Relaxed structures: Pn-3m SiC2N4(110) on Cmc21 HfGeTe4(010)

2 cells of SiC2N4(110) on 3 of HfGeTe4(010), with [1-1-1] along [10-1]; the film is strained by +3.8% and +1.8% in the plane and −6.1% along its normal. The learned potential PET-MAD placed the film on the substrate, for up to three pairs of terminations. DFT then relaxed up to 6 Å on each side of the interface, with the rest of the substrate held and the rest of the film rigid, and the same atoms of each slab alone.

The interface (32 C, 18 Ge, 18 Hf, 64 N, 16 Si and 72 Te atoms), relaxed in r2SCAN+rVV10:
220
Lattice="3.9803 11.0356 0 -11.9408 0 0 0 0 56" pbc="T T F"
Te -7.958 10.693 7.023
Te -3.978 10.693 7.023
Te 0.003 10.693 7.023
Te -7.959 2.099 8.268
Te -3.979 2.099 8.268
Te 0.002 2.099 8.268
Te -5.976 8.017 8.611
Te -1.996 8.017 8.611
Te 1.984 8.017 8.611
Hf -9.952 0.031 9.15
Hf -5.972 0.031 9.15
Hf -1.992 0.031 9.15
Te -9.951 4.679 10.276
Te -5.971 4.679 10.276
Te -1.991 4.679 10.276
Ge -7.963 7.636 10.375
Ge -3.983 7.636 10.375
Ge -0.003 7.636 10.375
Ge -9.952 2.111 11.053
Ge -5.972 2.111 11.053
Ge -1.992 2.111 11.053
Te -7.961 10.209 11.157
Te -3.981 10.209 11.157
Te -0.001 10.209 11.157
Hf -7.961 5.528 12.277
Hf -3.98 5.528 12.277
Hf 0 5.528 12.277
Te -7.961 2.525 12.8
Te -3.98 2.525 12.8
Te 0 2.525 12.8
Te -5.97 7.589 13.109
Te -1.99 7.589 13.109
Te 1.99 7.589 13.109
Te -9.951 5.193 14.443
Te -5.97 5.193 14.443
Te -1.99 5.193 14.443
Te -5.97 10.711 15.06
Te -1.99 10.711 15.06
Te 1.99 10.711 15.06
Te -9.951 2.071 16.394
Te -5.97 2.071 16.394
Te -1.99 2.071 16.394
Te -7.961 8.043 16.702
Te -3.98 8.043 16.702
Te 0 8.043 16.702
Hf -7.961 0.01 17.226
Hf -3.98 0.01 17.226
Hf 0 0.01 17.226
Te -7.961 4.68 18.374
Te -3.98 4.68 18.374
Te 0 4.68 18.374
Ge -5.97 7.607 18.448
Ge -1.99 7.607 18.448
Ge 1.99 7.607 18.448
Ge -7.961 2.09 19.152
Ge -3.98 2.09 19.152
Ge 0 2.09 19.152
Te -5.97 10.198 19.226
Te -1.99 10.198 19.226
Te 1.99 10.198 19.226
Hf -5.97 5.528 20.375
Hf -1.99 5.528 20.375
Hf 1.99 5.528 20.375
Te -9.951 2.525 20.898
Te -5.97 2.525 20.898
Te -1.99 2.525 20.898
Te -7.961 7.589 21.206
Te -3.98 7.589 21.206
Te 0 7.589 21.206
Te -7.961 5.193 22.54
Te -3.98 5.193 22.54
Te 0 5.193 22.54
Te -7.961 10.711 23.157
Te -3.98 10.711 23.157
Te 0 10.711 23.157
Te -7.961 2.071 24.491
Te -3.98 2.071 24.491
Te 0 2.071 24.491
Te -5.97 8.043 24.799
Te -1.99 8.043 24.799
Te 1.99 8.043 24.799
Hf -9.96 0.018 25.329
Hf -5.972 0.009 25.32
Hf -1.991 0.011 25.317
Te -9.937 4.718 26.416
Te -6.009 4.692 26.446
Te -2.029 4.689 26.501
Ge 0.008 7.639 26.514
Ge -7.944 7.636 26.578
Ge -4.007 7.625 26.56
Ge -9.959 2.138 27.25
Ge -2.017 2.097 27.228
Ge -6.003 2.11 27.262
Te -7.97 10.224 27.32
Te -3.97 10.218 27.321
Te -0.008 10.204 27.327
Hf 0.055 5.529 28.373
Hf -7.956 5.542 28.496
Hf -4.105 5.514 28.477
Te -8.008 2.508 29.014
Te -3.98 2.519 28.978
Te -0.036 2.543 29.008
Te -5.979 7.611 29.231
Te -1.998 7.458 29.287
Te 1.986 7.615 29.314
Te -10.039 5.174 30.536
Te -6.039 5.108 30.672
Te -2.07 5.184 30.916
N -6.168 2.988 31.566
C -5.333 2.223 31.958
N -4.49 1.374 32.288
N -1.371 7.942 32.98
N -7.43 8.004 33.023
C -7.017 9.178 33.018
N -6.626 10.349 32.977
Si -2.207 6.511 33.115
N -9.382 2.52 33.191
C -0.732 8.942 33.216
C -8.854 3.637 33.263
N -8.352 4.766 33.301
N -0.063 9.915 33.429
N -3.819 6.8 33.527
Si -3.886 0.568 33.601
Si -10.296 1.026 33.628
N 0.067 1.617 33.744
Si -7.618 6.357 33.74
N -2.226 0.865 33.81
C -1.082 1.207 33.755
C -4.917 6.378 33.808
N -6.006 5.97 34.142
N -1.477 5.494 34.233
N -9.513 0.588 35.081
N -4.675 1.01 35.052
C -1.357 4.671 35.106
N -8.539 6.684 35.131
C -5.568 1.686 35.498
C 2.438 7.279 35.535
C -5.342 10.514 35.535
N -6.488 2.329 35.959
N -1.21 3.838 35.956
N 1.439 7.825 35.959
N -5.149 9.403 35.962
N -1.55 1.519 37.347
N 0.965 2.804 37.34
Si -0.728 3.019 37.341
C -9.802 3.117 37.345
Si -6.927 3.183 37.343
N -8.627 3.436 37.339
N -5.53 7.037 37.347
N -3.015 8.322 37.34
Si -4.708 8.537 37.341
C -1.841 8.635 37.345
Si 1.033 8.701 37.343
N -0.667 8.954 37.339
C -1.819 0.337 37.352
N -6.093 4.68 37.368
C -5.799 5.855 37.352
N 1.867 10.197 37.368
N -6.477 2.247 38.682
N -1.172 3.929 38.698
N 1.483 7.765 38.682
N -5.152 9.447 38.698
C -5.812 1.71 39.534
C 2.149 7.228 39.534
C -1.833 4.468 39.556
C -5.813 9.986 39.556
N -5.165 1.164 40.391
N -2.502 5.033 40.389
N -9.145 6.682 40.391
N -6.483 10.551 40.389
N -3.015 0.045 41.747
Si -4.708 0.26 41.749
N -0.667 0.677 41.746
N -6.995 5.563 41.747
Si -8.688 5.778 41.749
N -4.647 6.195 41.746
Si -10.908 0.424 41.75
C -1.841 0.358 41.752
N -10.073 1.921 41.775
C -9.78 3.096 41.76
N -9.51 4.278 41.754
C -5.822 5.876 41.752
Si -2.947 5.942 41.75
N -2.113 7.439 41.775
C -1.819 8.614 41.76
N -1.55 9.796 41.754
N -5.152 1.17 43.105
N -2.497 5.006 43.089
N -9.133 6.688 43.105
N -6.477 10.524 43.089
C -5.8 1.954 43.714
C -1.506 4.618 43.659
C 2.16 7.472 43.714
C -5.486 10.136 43.659
N -0.512 4.213 44.202
N -4.492 9.731 44.202
N -6.546 2.68 44.375
N 1.414 8.198 44.375
Si -6.58 4.248 44.886
Si 1.38 9.766 44.886
N -5.199 5.083 44.998
N 2.762 10.601 44.998
C -0.733 0.7 45.159
C -4.714 6.218 45.159
N -0.175 1.73 45.269
N -4.155 7.248 45.269
N -10.159 3.617 45.459
C -9.106 4.143 45.468
N -8.011 4.747 45.516
N -2.199 9.135 45.459
C -1.146 9.66 45.468
N -0.051 10.265 45.516
Si 0.062 3.421 45.59
Si -3.919 8.939 45.59
N -0.523 3.923 46.98
N -4.503 9.441 46.98
C -1.19 4.124 48.034
C -5.17 9.641 48.034
N -1.788 4.321 49.032
N -5.768 9.838 49.032

The strained slab of Pn-3m SiC2N4(110) alone (32 C, 64 N and 16 Si atoms), relaxed in r2SCAN+rVV10:
112
Lattice="3.9803 11.0356 0 -11.9408 0 0 0 0 30.24" pbc="T T F"
N -5.898 0.829 7.001
C -7.165 0.767 7.166
N -0.767 6.133 7.184
C 0.472 6.146 7.184
N 1.721 6.158 7.166
N -2.921 0.613 7.334
N -8.353 0.741 7.288
N -6.794 6.096 7.27
C -5.55 6.153 7.275
N -4.313 6.218 7.273
C -1.724 0.726 7.425
N -0.499 0.864 7.477
Si -8.514 5.886 7.792
Si -2.551 6.391 7.789
Si -4.576 0.353 7.896
Si -10.853 1.014 7.998
C -9.484 3.38 8.126
N -8.604 4.2 8.112
N -10.421 2.602 8.188
N -2.453 8.026 8.179
C -1.561 8.861 8.18
N -0.691 9.693 8.23
N -2.561 5.278 9.063
N -6.563 10.893 9.142
N -8.536 6.851 9.192
N -4.555 1.153 9.427
C -1.746 4.669 9.719
C 2.543 7.457 9.792
C -5.723 10.259 9.752
C -5.41 1.854 9.918
N -6.274 2.555 10.395
N -0.951 4.044 10.371
N 1.694 8.069 10.388
N -4.952 9.599 10.384
C -1.612 0.543 11.787
N -1.343 1.725 11.781
N -10.769 3.01 11.774
Si -0.521 3.225 11.776
C -9.595 3.323 11.779
Si -6.721 3.389 11.777
N -8.42 3.642 11.773
N -5.886 4.886 11.802
C -5.592 6.061 11.787
N -5.323 7.243 11.781
N -2.808 8.528 11.774
Si -4.501 8.743 11.776
C -1.635 8.841 11.779
Si 1.24 8.907 11.777
N -0.46 9.16 11.773
N 2.074 10.403 11.802
N -6.271 2.453 13.116
N -0.965 4.135 13.132
N 1.69 7.971 13.116
N -4.946 9.653 13.132
C -5.605 1.916 13.969
C -1.626 4.674 13.991
C 2.356 7.434 13.969
C -5.606 10.192 13.991
N -4.958 1.37 14.826
N -2.296 5.239 14.823
N -8.938 6.888 14.826
N -6.276 10.757 14.823
N -2.808 0.251 16.181
Si -4.501 0.466 16.183
Si -10.701 0.63 16.185
C -1.635 0.564 16.186
N -0.46 0.883 16.181
N -9.867 2.127 16.21
C -9.573 3.302 16.194
N -9.303 4.484 16.189
N -6.788 5.769 16.181
Si -8.481 5.984 16.183
C -5.615 6.082 16.186
Si -2.74 6.148 16.185
N -4.44 6.401 16.181
N -1.906 7.644 16.21
C -1.612 8.82 16.194
N -1.343 10.002 16.189
N -4.946 1.376 17.54
N -2.29 5.212 17.524
N -8.926 6.894 17.54
N -6.271 10.73 17.524
C -5.593 2.16 18.149
C -1.299 4.824 18.093
C 2.367 7.678 18.149
C -5.279 10.342 18.093
N -0.305 4.419 18.637
N -4.285 9.937 18.637
N -6.339 2.886 18.81
N 1.621 8.404 18.81
Si -6.373 4.454 19.321
Si 1.587 9.972 19.321
N -4.992 5.289 19.432
N 2.969 10.807 19.432
C -0.526 0.906 19.593
C -4.507 6.424 19.593
N 0.032 1.936 19.703
N -3.948 7.454 19.703
N -9.952 3.823 19.894
C -8.899 4.349 19.902
N -1.992 9.341 19.894
C -0.939 9.866 19.902
Si 0.268 3.627 20.024
N -7.805 4.953 19.95
Si -3.712 9.145 20.024
N 0.156 10.471 19.95
N -0.316 4.129 21.415
N -4.296 9.647 21.415
C -0.983 4.33 22.468
C -4.963 9.847 22.468
N -1.581 4.527 23.466
N -5.561 10.044 23.466
